Relaxed structures: R3m MoS2(0001) on P-3m1 Ge2Sb2Te5(0001)

7 cells of MoS2(0001) on 4 of Ge2Sb2Te5(0001), with [1-540] along [11-20]; the film is strained by +0.9% and +0.9% in the plane and −0.2% along its normal. The learned potential PET-MAD placed the film on the substrate, for up to three pairs of terminations. DFT then relaxed up to 6 Å on each side of the interface, with the rest of the substrate held and the rest of the film rigid, and the same atoms of each slab alone.

The strained slab of R3m MoS2(0001) alone (28 Mo and 56 S atoms), relaxed in r2SCAN+rVV10:
84
Lattice="8.4865 0 0 -4.2433 7.3495 0 0 0 34.56" pbc="T T F"
S 5.605 0.592 6.511
S 0.149 1.642 6.511
S 3.18 2.691 6.51
S 6.211 3.741 6.511
S 0.756 4.791 6.511
S 3.786 5.841 6.511
S -1.67 6.891 6.51
Mo 3.785 0.941 8.057
Mo 6.816 1.991 8.058
Mo 1.361 3.041 8.058
Mo 4.391 4.091 8.058
Mo -1.064 5.141 8.058
Mo 1.966 6.191 8.058
Mo -3.489 7.24 8.058
S 5.603 0.593 9.604
S 0.149 1.642 9.605
S 3.179 2.692 9.604
S 6.21 3.742 9.604
S 0.754 4.792 9.604
S 3.785 5.841 9.604
S -1.67 6.892 9.604
S 7.425 0.245 12.642
S 1.969 1.295 12.642
S 5 2.345 12.642
S -0.456 3.394 12.642
S 2.575 4.444 12.642
S -2.88 5.494 12.642
S 0.151 6.544 12.642
Mo 5.607 0.595 14.19
Mo 0.151 1.645 14.19
Mo 3.182 2.695 14.19
Mo 6.213 3.745 14.19
Mo 0.758 4.795 14.19
Mo 3.789 5.845 14.19
Mo -1.667 6.895 14.19
S 7.426 0.245 15.737
S 1.971 1.295 15.737
S 5.002 2.345 15.737
S -0.454 3.395 15.737
S 2.577 4.445 15.737
S -2.879 5.495 15.737
S 0.152 6.545 15.737
S 3.788 0.945 18.831
S 6.819 1.995 18.831
S 1.363 3.045 18.831
S 4.394 4.094 18.831
S -1.062 5.144 18.831
S 1.969 6.194 18.831
S -3.487 7.244 18.831
Mo 7.426 0.245 20.378
Mo 1.97 1.295 20.378
Mo 5.001 2.345 20.378
Mo -0.455 3.395 20.378
Mo 2.576 4.445 20.378
Mo -2.879 5.495 20.378
Mo 0.151 6.545 20.378
S 3.789 0.945 21.926
S 6.82 1.995 21.926
S 1.364 3.045 21.926
S 4.395 4.095 21.926
S -1.06 5.145 21.926
S 1.971 6.194 21.926
S -3.485 7.244 21.926
S 5.601 0.594 24.956
S 0.145 1.644 24.956
S 3.176 2.694 24.956
S 6.207 3.744 24.956
S 0.751 4.794 24.956
S 3.782 5.844 24.956
S -1.674 6.894 24.956
Mo 3.784 0.944 26.502
Mo 6.815 1.994 26.502
Mo 1.359 3.043 26.502
Mo 4.39 4.093 26.502
Mo -1.065 5.143 26.502
Mo 1.965 6.193 26.502
Mo -3.49 7.243 26.502
S 5.603 0.594 28.05
S 0.147 1.644 28.05
S 3.178 2.694 28.05
S 6.209 3.744 28.05
S 0.753 4.794 28.05
S 3.784 5.844 28.05
S -1.672 6.894 28.05
